Relaxed structures: AgTa on amorphous ZrO2

The learned potential PET-MAD made the oxide and the electrode by melting and quenching. DFT then relaxed the atoms toward forces of 0.1 eV/Å.

A periodic stack of oxide and electrode (Ag35O84Ta34Zr42), relaxed in r2SCAN:
195
Lattice="10.5 0 0 0 10.5 0 0 0 26.6205" pbc="T T T"
Zr 3.235 2.336 0.07
Zr 0.921 5.747 0.198
O 7.758 7.537 0.725
Zr 9.21 9.126 0.74
Zr 6.586 0.991 0.825
Zr 9.87 2.151 0.805
O 0.156 7.512 0.926
O 0.305 4.018 1.013
O 5.047 2.658 1.123
O 3.419 0.313 1.209
O 0.086 0.175 1.349
O 7.813 2.723 1.326
O 4.917 8.098 1.277
O 7.392 9.826 1.649
O 4.701 5.464 1.717
Zr 6.603 4.372 1.771
O 2.389 2.438 2.011
O 2.394 8.624 2.01
O 1.931 5.853 2.067
Zr 6.802 8.022 2.446
Zr 1.817 0.087 2.498
Zr 3.633 7.033 2.61
O 5.74 0.887 2.833
O 7.435 5.97 2.825
O 9.145 8.308 2.843
O 10.228 2.388 2.889
Zr 1.134 3.964 3.015
Zr 0.604 7.464 2.973
Zr 4.207 2.348 3.194
O 10.289 5.565 3.371
O 5.851 3.692 3.562
O 5.184 7.487 3.799
O 0.759 9.44 3.848
O 8.481 0.594 3.886
O 3.036 3.977 3.942
O 2.878 0.842 4.118
O 2.305 7.204 4.278
Zr 8.662 6.008 4.511
O 7.27 8.828 4.483
Zr 6.544 0.538 4.632
Zr 9.461 2.212 4.846
Zr 9.425 9.486 4.757
O 0.737 3.416 5.013
O 8.473 4.127 4.96
O 4.947 1.941 5.167
O 10.084 7.458 5.205
Zr 6.295 3.804 5.543
O 6.799 6.013 5.594
O 5.116 9.866 5.617
O 7.443 2.027 5.707
Zr 5.792 7.797 5.725
O 10.203 0.616 5.782
Zr 2.553 4.016 5.937
Zr 3.515 0.521 6.095
O 4.516 4.458 6.18
Zr 1.998 7.559 6.224
O 3.959 7.457 6.405
O 1.773 5.67 6.769
O 2.791 2.275 6.947
O 2.267 9.576 6.995
Ag 9.531 9.91 7.733
Ag 6.699 10.212 7.692
Ag 9.273 6.809 7.751
Ag 6.743 5.756 8.159
Ag 8.694 3.769 8.319
Ag 3.991 5.146 8.417
Ag 5.046 7.922 8.524
Ag 0.282 1.705 8.705
Ag 5.924 2.899 8.82
Ag 0.712 4.861 8.789
Ta 3.152 2.023 8.958
Ta 2.238 9.968 9.001
Ag 8.065 1.398 9.582
Ag 0.26 8.095 9.598
Ta 7.958 8.667 9.586
Ta 4.855 10.418 9.855
Ag 3.047 7.541 10.264
Ta 8.319 5.736 10.412
Ag 2.79 4.145 10.706
Ta 5.426 5.088 10.739
Ta 10.354 3.156 10.975
Ta 10.028 0.016 11.114
Ta 5.858 7.853 11.186
Ta 2.055 1.207 11.387
Ta 0.818 6.129 11.403
Ta 4.83 2.032 11.487
Ta 7.218 10.364 11.746
Ag 7.425 3.109 11.873
Ta 8.841 7.847 12.143
Ag 1.528 8.843 12.158
Ta 4.297 9.967 12.56
Ta 3.484 6.328 12.781
Ta 9.368 4.966 12.916
Ta 6.769 5.897 12.9
Ta 1.583 4.012 13.134
Ta 9.719 2.04 13.317
Ag 4.888 3.975 13.373
Ag 3.397 1.772 13.888
Ta 6.364 8.639 13.925
Ta 9.159 9.827 13.952
Ta 0.791 6.926 14.107
Ta 6.62 1.189 14.17
Ag 1.502 10.203 14.563
Ta 7.653 3.857 14.919
Ta 8.46 6.942 14.921
Ag 3.435 8.15 14.945
Ag 5.424 6.012 15.247
Ta 2.694 5.194 15.296
Ta 10.32 4.565 15.481
Ag 1.413 2.284 15.614
Ta 4.757 0.128 15.778
Ta 9.09 1.594 15.937
Ag 4.815 3.126 15.867
Ta 7.389 9.785 16.195
Ag 10.206 9.147 16.617
Ag 7.176 5.582 17.33
Ag 5.175 7.829 17.269
Ag 2.152 7.003 17.365
Ag 2.642 9.67 17.437
Ag 9.982 6.43 17.531
Ta 6.663 2.182 17.613
Ag 4.259 5.143 17.701
Ag 3.392 1.816 17.787
Ag 1.522 4.187 17.846
Ag 9.23 3.615 17.931
Ag 0.636 1.057 17.987
Ag 7.884 8.089 18.326
Ta 5.756 10.276 18.353
Ta 8.407 0.46 18.569
O 6.395 2.976 19.471
O 4.499 5.136 19.987
O 5.247 0.107 20.244
O 8.231 5.087 20.233
O 3.25 1.938 20.374
Zr 6.388 6.115 20.407
O 0.909 7.063 20.4
O 8.161 1.101 20.522
O 1.713 4.608 20.463
Zr 10.274 5.372 20.559
O 6.913 7.996 20.704
Zr 4.79 3.198 20.78
O 10.119 3.23 20.907
Zr 2.954 6.358 20.926
Zr 0.619 9.042 20.886
Zr 8.042 3.083 20.967
O 2.777 8.62 21.018
O 1.301 0.448 21.117
Zr 7.018 9.958 21.222
Zr 3.474 10.471 21.259
Zr 1.567 2.7 21.429
O 9.168 9.187 21.373
O 4.862 6.837 21.724
O 6.339 4.406 21.776
O 3.356 3.816 22.151
O 5.598 2.119 22.438
O 9.949 5.626 22.468
O 5.251 9.761 22.623
O 2.572 6.321 22.87
O 3.026 0.839 23.026
O 8.356 2.976 23.023
O 0.636 8.563 22.969
O 7.661 0.012 23.229
O 1.155 3.103 23.417
Zr 5.362 7.798 23.402
Zr 9.118 9.041 23.451
O 7.43 7.784 23.554
Zr 6.11 3.837 23.788
O 10.092 0.33 24.037
Zr 2.772 4.407 23.996
Zr 4.992 0.883 24.131
Zr 9.668 4.545 24.14
O 7.641 5.114 24.174
O 4.718 5.337 24.227
Zr 1.897 7.671 24.328
O 3.683 8.587 24.276
Zr 1.525 0.663 24.534
Zr 8.45 1.5 24.474
O 4.151 2.845 24.646
O 1.156 5.631 24.74
O 6.544 2.109 24.993
O 3.426 0.637 25.445
O 9.495 2.93 25.45
O 5.672 7.387 25.419
O 9.16 8.442 25.402
Zr 7.725 6.772 25.495
O 1.61 9.39 25.51
O 9.482 5.703 25.821
O 5.6 10.354 26.004
O 1.284 1.855 26.121
O 2.931 4.425 26.222
Zr 4.587 5.896 26.337
O 2.837 7.115 26.25
O 8.512 0.656 26.442
O 6.502 5.111 26.507
Zr 3.704 9.246 26.543

A periodic stack of oxide and electrode (Ag35O84Ta34Zr42), relaxed in r2SCAN:
195
Lattice="10.5 0 0 0 10.5 0 0 0 26.9706" pbc="T T T"
O 6.184 9.649 0.314
Zr 7.495 0.846 0.532
Zr 2.339 2.886 0.5
Zr 7.151 5.653 0.592
O 3.256 1.02 0.703
Zr 9.672 3.155 0.81
O 0.981 4.283 1.23
O 3.215 6.267 1.325
O 0.368 7.021 1.315
Zr 9.291 8.582 1.405
O 0.466 1.839 1.693
O 8.883 4.92 1.707
Zr 2.269 8.22 1.697
O 8.038 2.497 1.814
O 5.973 0.992 2.146
O 6.12 4.796 2.172
O 0.596 9.407 2.163
O 8.616 10.433 2.238
O 3.544 3.082 2.304
O 8.036 7.418 2.411
O 3.726 9.527 2.396
Zr 4.041 1.124 2.696
Zr 4.07 5.028 2.792
Zr 0.285 5.469 2.822
Zr 0.129 0.599 3.231
Zr 7.687 3.949 3.339
O 2.515 7.607 3.574
O 6.221 9.232 3.631
O 2.088 1.003 3.706
O 2.054 4.934 3.835
O 4.939 6.634 3.778
Zr 7.275 0.496 3.86
O 9.612 4.357 4.074
O 6.599 2.534 4.232
Zr 4.356 8.65 4.232
O 9.109 1.605 4.297
O 10.482 6.818 4.347
Zr 7.393 7.704 4.317
O 8.6 9.374 4.587
O 4.429 0.54 4.662
O 4.422 4.173 4.723
O 7.289 5.53 4.705
O 0.406 0.019 5.431
Zr 1.756 7.128 5.455
O 2.909 9.024 5.645
Zr 2.433 0.641 5.692
Zr 2.424 4.052 5.696
O 5.735 7.766 5.739
Zr 5.358 5.744 5.773
O 1.069 2.495 5.948
Zr 9.424 5.535 5.909
O 6.852 0.612 5.959
Zr 5.499 2.243 5.952
O 8.457 7.322 6.094
Zr 9.68 1.882 6.239
O 3.349 5.992 6.206
O 3.478 2.348 6.32
O 0.88 5.285 6.305
Zr 9.519 9.07 6.392
O 8.768 3.696 6.549
O 6.05 4.086 6.83
O 0.603 8.004 6.772
O 9.138 0.277 7.385
Ag 6.222 8.463 7.86
Ta 7.229 0.762 7.976
Ag 3.471 9.326 7.985
Ta 7.461 3.417 8.102
Ag 4.27 1.345 8.571
Ag 8.296 6.055 8.772
Ag 3.403 6.672 8.782
Ag 0.992 8.216 9.021
Ag 4.907 4.196 9.298
Ag 1.509 1.8 9.388
Ag 8.414 8.725 9.556
Ag 2.082 4.503 9.83
Ag 9.471 0.878 9.993
Ag 5.777 6.831 10.063
Ag 9.857 3.615 10.169
Ta 5.493 9.874 10.183
Ta 6.572 1.855 10.469
Ta 2.819 10.013 10.583
Ta 10.176 6.321 10.892
Ag 7.238 4.548 11.015
Ta 3.772 2.384 11.164
Ta 2.262 7.081 11.386
Ta 0.059 9.116 11.524
Ag 7.797 7.21 11.873
Ag 4.309 5.058 11.962
Ta 7.553 10.17 11.986
Ta 1.442 1.291 12.327
Ag 5.007 8.09 12.433
Ta 8.801 2.164 12.474
Ta 1.28 4.637 12.561
Ta 4.499 0.447 12.916
Ta 6.046 2.712 13.163
Ta 9.153 4.824 13.178
Ta 2.353 9.087 13.196
Ta 0.137 7.271 13.642
Ta 3.159 3.094 13.92
Ag 6.277 5.582 13.856
Ta 10.122 10.233 13.976
Ta 3.249 6.465 14.147
Ta 7.513 8.408 14.273
Ta 7.315 0.54 14.536
Ta 0.146 2.692 14.48
Ta 2.255 0.557 15.03
Ag 7.825 3.338 15.241
Ta 4.48 9.175 15.212
Ta 1.29 5.072 15.424
Ta 4.909 1.672 15.686
Ag 8.852 5.951 15.773
Ta 1.643 8.382 15.763
Ta 4.38 4.365 16.103
Ta 9.398 8.72 16.116
Ag 5.902 6.902 16.218
Ag 9.572 1.026 16.516
Ta 2.113 2.569 16.726
Ag 6.755 9.692 16.96
Ag 9.931 3.773 17.275
Ag 3.074 6.752 17.291
Ag 3.464 0.022 17.599
Ag 7.172 1.827 17.576
Ag 7.051 4.549 17.565
Ag 0.263 6.853 17.832
Ag 0.75 9.921 18.007
Ag 7.868 7.213 18.194
Ta 4.473 2.74 18.431
Ag 4.982 8.228 18.404
Ta 2.197 4.427 18.455
Ag 4.893 5.497 18.918
Ag 9.633 1.696 19.154
Ag 1.914 1.594 19.377
O 8.115 9.096 19.896
O 4.679 9.848 19.997
O 5.078 2.158 20.162
O 1.242 4.966 20.165
Zr 10 8.778 20.453
Zr 2.603 6.59 20.702
O 1.623 8.452 20.705
Zr 6.466 9.657 20.841
O 9.249 3.341 20.911
O 9.983 0.184 21.121
O 9.514 6.754 21.114
Zr 3.126 9.845 21.279
O 6.053 4.282 21.461
Zr 10.325 4.885 21.617
Zr 4.366 3.241 21.713
O 3.917 7.794 21.652
O 3.023 1.385 21.919
O 3.44 5.059 21.9
O 6.727 7.958 21.937
O 7.257 0.721 21.97
Zr 7.593 3.248 22.031
O 1.363 6.393 22.553
O 5.014 9.873 22.58
O 8.462 4.946 22.794
O 9.78 8.736 22.775
Zr 9.162 0.262 22.915
Zr 8.398 6.995 22.918
O 2.146 9.769 23.214
O 0.704 3.924 23.304
Zr 5.082 7.843 23.335
O 5.782 2.55 23.364
O 8.482 2.207 23.637
Zr 2.303 1.341 23.832
O 3.355 3.205 23.781
Zr 2.538 5.089 23.755
Zr 1.144 8.102 23.827
Zr 6.034 0.562 23.919
O 0.253 1.041 23.885
O 9.888 6.684 24.313
O 6.883 7.136 24.296
O 3.192 7.308 24.275
O 7.69 9.923 24.297
Zr 10.045 2.863 24.722
O 4.594 5.355 24.654
O 3.897 0.764 24.882
O 5.305 9.112 24.97
Zr 5.236 3.467 25.284
O 1.404 2.435 25.72
O 1.897 5.581 25.697
O 0.828 8.185 25.758
O 6.079 1.413 25.948
Zr 7.159 8.487 25.862
O 9.761 4.391 26.052
O 6.785 4.266 26.232
Zr 0.023 6.327 26.2
Zr 3.787 6.479 26.267
O 9.004 1.872 26.39
Zr 4.379 10.19 26.586
O 3.897 3.906 26.709
O 5.769 6.91 26.836
O 8.539 7.087 26.802
O 8.626 9.654 26.803
O 3.32 8.474 26.871

A periodic stack of oxide and electrode (Ag35O84Ta34Zr42), relaxed in r2SCAN:
195
Lattice="10.5 0 0 0 10.5 0 0 0 26.8176" pbc="T T T"
O 8.866 3.463 0.102
Zr 3.386 4.181 0.075
O 5.244 5.304 0.095
Zr 6.901 2.147 0.22
O 1.205 8.33 0.338
O 0.287 0.903 0.657
O 9.146 8.944 0.747
O 8.063 0.637 0.852
O 5.553 0.321 1.027
O 2.45 5.746 0.955
O 7.638 5.861 1.175
O 2.856 10.428 1.236
Zr 5.515 6.841 1.376
O 0.733 3.491 1.537
O 10.243 6.01 1.544
O 4.107 8.246 1.707
O 6.669 3.207 1.916
O 6.812 8.446 1.863
Zr 1.965 1.757 1.981
Zr 9.181 4.22 2.033
Zr 9.508 0.082 2.162
O 3.434 3.553 2.163
Zr 1.934 8.744 2.16
Zr 8.69 7.354 2.287
O 9.317 2.237 2.9
Zr 1.798 4.958 2.873
Zr 4.892 9.89 2.858
O 1.076 0.152 2.992
O 10.278 8.626 2.987
O 3.695 1.172 3.243
Zr 5.19 2.691 3.159
O 5.461 6.22 3.24
O 1.945 6.998 3.262
O 8.266 5.419 3.388
O 6.147 0.968 3.663
O 0.014 4.554 3.928
O 3.201 9.244 3.945
O 1.593 2.494 3.986
O 8.692 10.443 4.033
O 8.33 7.605 4.379
O 5.864 9.066 4.575
Zr 10.158 2.497 4.664
O 2.678 5.092 4.76
Zr 2.208 0.483 4.892
O 5.334 3.587 4.893
Zr 6.037 7.027 4.918
Zr 9.126 5.704 5.16
Zr 2.427 7.337 5.202
Zr 9.938 9.054 5.161
Zr 7.114 0.056 5.282
O 0.219 0.775 5.527
O 0.17 7.001 5.549
O 8.806 3.67 5.705
O 1.489 9.135 5.683
O 4.295 7.101 5.859
O 7.152 5.698 6.007
O 3.158 1.721 6.108
Zr 3.405 3.706 6.15
O 6.942 1.674 6.404
O 8.377 9.39 6.37
Zr 6.685 3.656 6.513
O 4.966 3.98 7.405
O 1.98 4.217 7.417
Ag 9.498 3.768 7.9
Ag 0.483 7.185 7.91
Ag 9.106 9.116 8.525
Ag 1.357 1.875 8.56
Ag 3.239 7.009 8.574
Ag 8.211 1.488 8.784
Ag 1.991 9.487 8.816
Ta 1.417 4.817 9.183
Ag 6.351 10.124 9.413
Ag 6.361 6.735 9.512
Ag 4.429 4.646 9.613
Ag 9.075 5.925 9.658
Ag 3.757 0.857 9.919
Ta 10.452 0.246 10.332
Ag 6.027 2.389 10.502
Ta 9.869 3.058 10.481
Ag 4.38 8.561 10.5
Ta 0.56 7.722 10.681
Ag 7.991 8.555 10.98
Ta 2.34 3.022 11.073
Ag 7.416 4.601 11.462
Ta 2.957 6.297 11.452
Ta 8.273 1.077 11.824
Ta 0.453 5.125 11.931
Ta 2.141 9.893 11.859
Ag 5.513 0.053 12.101
Ta 5.868 6.97 12.299
Ag 4.748 4.084 12.379
Ta 0.481 1.706 12.749
Ta 9.915 9.504 12.769
Ta 8.949 6.782 13.08
Ta 3.309 1.579 13.4
Ta 9.102 3.556 13.518
Ta 1.252 7.457 13.464
Ta 3.849 8.639 13.594
Ag 6.532 2.369 13.673
Ta 2.035 4.024 13.726
Ta 7.237 8.769 13.88
Ag 3.962 5.908 14.271
Ta 6.941 5.264 14.368
Ta 8.897 0.836 14.689
Ta 1.438 10.227 14.7
Ag 5.437 0.144 14.858
Ta 10.439 5.432 15.224
Ag 4.628 3.349 15.359
Ta 0.727 2.467 15.533
Ta 9.991 8.512 15.539
Ag 5.482 7.569 15.762
Ta 2.41 7.752 15.962
Ta 8.451 3.684 16.22
Ag 3.247 1.127 16.287
Ta 8.171 6.751 16.351
Ag 2.542 4.777 16.615
Ta 6.859 1.694 16.657
Ta 7.458 9.582 16.679
Ag 5.953 5.078 17.194
Ta 9.688 0.712 17.35
Ag 4.522 9.576 17.462
Ta 0.6 6.691 17.788
Ta 1.296 9.429 17.892
Ag 0.064 3.852 18.005
Ag 4.363 2.965 18.089
Ag 3.879 6.865 18.057
Ag 1.72 1.794 18.386
Ta 9.258 8.538 18.478
Ag 8.33 5.437 18.745
Ag 6.471 7.721 18.689
Ag 6.734 0.083 19.132
Ag 8.547 2.248 19.291
O 1.097 5.809 19.561
O 1.843 9.788 19.887
O 3.788 4.183 20.213
O 4.367 1.13 20.282
O 3.843 7.562 20.364
Zr 3.894 9.632 20.38
O 9.362 8.651 20.548
O 6.684 3.465 20.646
Zr 2.838 5.873 20.696
Zr 0.088 10.415 20.736
Zr 10.238 6.709 20.885
O 9.237 4.859 21.045
Zr 4.806 2.808 21.212
O 0.987 1.633 21.522
Zr 7.448 8.544 21.545
O 6.379 6.482 21.625
O 5.611 9.466 21.554
Zr 10.352 3.252 21.836
O 1.4 7.409 21.81
Zr 7.398 4.633 22.002
O 1.173 4.752 22.004
O 8.357 10.302 22.297
O 3.224 10.027 22.423
O 8.859 7.179 22.512
O 3.55 5.675 22.601
O 0.694 9.934 22.682
O 3.385 2.71 22.805
O 8.647 2.953 22.902
O 5.634 4.133 22.92
O 6.058 1.428 22.952
Zr 2.024 1.046 23.308
Zr 5.291 6.48 23.283
Zr 1.862 8.345 23.52
O 6.625 8.352 23.529
Zr 5.033 9.818 23.559
O 3.972 8.031 23.708
Zr 8.057 1.075 23.75
Zr 2.206 4.574 23.796
O 0.956 2.806 23.958
O 7.123 5.809 24.129
Zr 5.137 2.692 24.358
O 3.923 0.946 24.469
Zr 8.463 7.556 24.454
O 1.893 6.497 24.589
O 0.043 8.095 24.822
O 3.878 4.283 24.919
O 1.778 10.191 25.003
O 9.757 1.233 25.086
O 8.46 9.553 25.097
O 6.699 0.824 25.344
O 6.854 3.4 25.35
O 9.311 6 25.637
O 5.056 9.411 25.718
O 1.329 4.457 25.846
Zr 10.401 9.849 25.92
Zr 7.404 5.229 26.096
O 6.998 7.479 26.125
Zr 0.288 2.676 26.184
Zr 0.734 6.475 26.339
Zr 3.953 0.441 26.471
O 4.825 2.403 26.559
O 2.347 2.231 26.715
Zr 7.001 9.485 26.684

A periodic stack of oxide and electrode (Ag35O84Ta34Zr42), relaxed in r2SCAN:
195
Lattice="10.5 0 0 0 10.5 0 0 0 26.8786" pbc="T T T"
O 6.208 3.93 0.065
Zr 7.353 8.797 0.078
Zr 3.744 9.688 0.093
O 8.208 0.13 0.21
O 8.752 3.225 0.212
Zr 7.802 5.398 0.163
Zr 6.916 1.934 0.304
Zr 4.282 6.048 0.476
O 2.289 6.187 0.632
O 0.004 1.414 1.015
O 8.413 7.386 1.169
O 2.724 0.347 1.324
O 0.681 3.881 1.265
O 3.971 8.063 1.3
O 0.145 9.171 1.351
O 5.38 1.508 1.643
O 3.561 4.235 1.678
O 6.258 9.183 1.943
O 0.325 6.629 1.971
O 8.169 4.766 2.107
O 5.613 6.19 2.088
O 7.782 1.899 2.239
Zr 9.455 3.066 2.246
Zr 1.755 5.183 2.436
Zr 1.088 0.341 2.49
Zr 4.037 2.527 2.759
Zr 9.608 7.965 2.943
Zr 6.813 0.315 3.119
Zr 4.925 7.998 3.119
O 8.627 9.78 3.303
Zr 6.832 5.298 3.492
O 3.044 6.657 3.538
O 2.34 1.65 3.567
O 10.269 1.637 3.603
O 10.489 4.246 3.695
O 5.372 3.813 3.801
O 8.124 6.88 4.045
O 0.631 9.446 4.025
O 5.166 1.251 4.216
O 2.612 4.078 4.221
O 3.584 9.15 4.223
O 6.149 9.214 4.509
O 0.195 6.945 4.616
O 5.567 6.596 4.732
O 7.713 1.214 4.915
Zr 0.993 2.799 4.936
O 7.834 4.131 4.889
Zr 2.008 7.952 4.866
Zr 9.419 0.168 5.096
Zr 3.929 5.287 5.196
Zr 9.544 5.38 5.398
Zr 6.255 2.703 5.479
Zr 4.815 10.203 5.78
Zr 7.21 7.785 5.874
O 0.228 1.31 6.109
O 8.644 9.114 6.105
O 2.732 6.522 6.157
O 0.298 4.177 6.27
O 5.055 4.149 6.356
O 5.519 1.275 6.715
O 8.264 6.295 6.668
O 5.794 8.767 7.089
Ag 2.408 0.963 7.545
Ag 3.056 8.802 7.479
Ag 8.101 3.421 8.248
Ag 9.749 1.269 8.435
Ag 2.017 6.215 8.464
Ag 2.496 3.462 8.624
Ag 4.883 5.277 8.601
Ag 8.493 9.074 8.558
Ag 5.492 2.441 8.675
Ag 0.812 9.465 8.685
Ag 7.612 6.261 9.024
Ta 5.682 8.656 9.131
Ag 10.469 4.32 9.442
Ag 10.244 7.294 9.898
Ag 3.937 0.639 10.002
Ag 3.101 8.191 10.085
Ag 1.321 1.395 10.27
Ta 6.913 0.443 10.45
Ta 6.837 4.006 10.632
Ta 4.064 3.568 10.931
Ta 9.597 9.97 10.899
Ta 8.945 2.262 11.058
Ta 5.206 6.496 11.106
Ta 1.845 6.08 11.363
Ta 7.599 7.857 11.359
Ta 9.278 5.449 11.761
Ta 5.104 9.397 11.803
Ag 2.001 9.74 11.861
Ta 1.07 3.498 11.987
Ta 5.9 2.159 12.539
Ta 3.087 1.692 12.876
Ta 10.428 8.128 12.872
Ta 7.864 10.356 12.911
Ta 0.107 0.985 13.13
Ta 6.453 4.889 13.131
Ta 3.477 4.722 13.313
Ta 2.908 7.556 13.521
Ta 9.139 3.448 13.691
Ta 5.919 7.678 13.667
Ta 0.707 5.567 13.862
Ta 8.502 6.509 14.428
Ag 4.809 10.381 14.413
Ta 1.909 10.141 14.655
Ta 1.54 2.982 14.866
Ta 4.635 2.915 15.074
Ag 9.39 9.575 15.127
Ag 7.119 1.011 15.257
Ta 5.449 5.885 15.598
Ta 7.23 3.794 15.662
Ta 0.9 7.694 15.657
Ta 9.734 1.775 15.809
Ta 2.694 5.579 15.937
Ta 3.842 8.2 15.963
Ag 6.923 8.562 16.134
Ta 9.982 4.607 16.164
Ag 3.326 0.569 16.874
Ag 7.782 6.008 17.439
Ag 0.66 10.391 17.417
Ag 5.791 1.662 17.525
Ag 3.222 3.276 17.537
Ag 9.456 8.117 17.638
Ag 8.153 0.052 17.787
Ag 0.628 2.821 18.069
Ag 8.338 2.979 18.144
Ag 5.711 4.279 18.099
Ag 0.915 6.021 18.18
Ag 5.054 6.919 18.173
Ag 2.566 8.45 18.324
Ag 5.313 9.599 18.297
O 0.622 9.889 20.233
O 0.845 2.876 20.404
O 5.544 7.285 20.384
O 7.558 2.212 20.465
O 7.944 5.698 20.517
O 0.414 6.49 20.622
O 3.13 1.17 20.655
O 5.903 10.146 20.725
Zr 7.766 0.242 20.812
O 5.034 4.246 20.921
O 2.997 8.036 20.942
Zr 7.103 3.965 21.157
Zr 1.015 1.076 21.307
Zr 0.434 4.63 21.311
Zr 0.965 8.316 21.318
Zr 4.168 6.296 21.404
Zr 7.298 7.25 21.397
O 8.554 8.894 21.527
Zr 4.046 9.972 21.49
Zr 3.668 2.867 21.696
O 2.577 4.784 21.684
O 9.575 1.062 21.948
O 9.056 4.039 22.235
O 2.142 9.907 22.521
O 5.861 6.278 22.683
O 1.899 2.277 22.808
O 4.462 1.199 22.854
O 7.322 0.276 22.981
O 6.728 3.209 23.011
O 4.84 9.053 23.234
O 0.603 5.228 23.252
O 3.413 6.885 23.285
O 8.373 6.974 23.255
O 0.315 8.425 23.271
Zr 8.538 2.026 23.494
O 3.954 3.68 23.601
Zr 8.848 9.088 23.712
Zr 2.463 5.207 24.087
Zr 9.206 5.318 24.072
Zr 2.369 8.602 24.27
Zr 5.658 0.241 24.368
Zr 5.456 7.288 24.488
O 9.431 0.346 24.572
Zr 2.827 1.893 24.603
O 9.67 3.261 24.621
Zr 5.722 3.715 24.799
O 6.944 8.844 24.752
O 7.398 5.006 24.962
O 3.397 10.408 24.99
O 7.093 1.853 25.094
O 1.575 6.769 25.104
O 4.483 5.429 25.335
O 2.014 3.723 25.442
O 4.681 2.068 25.497
O 1.125 1.319 25.621
O 3.954 7.987 25.628
O 9.371 8.518 25.801
O 9.708 5.695 26.101
O 1.508 9.084 26.114
Zr 0.281 3.044 26.328
O 5.645 10.226 26.425
Zr 10.256 10.373 26.429
O 6.308 6.925 26.463
Zr 0.519 7.271 26.852
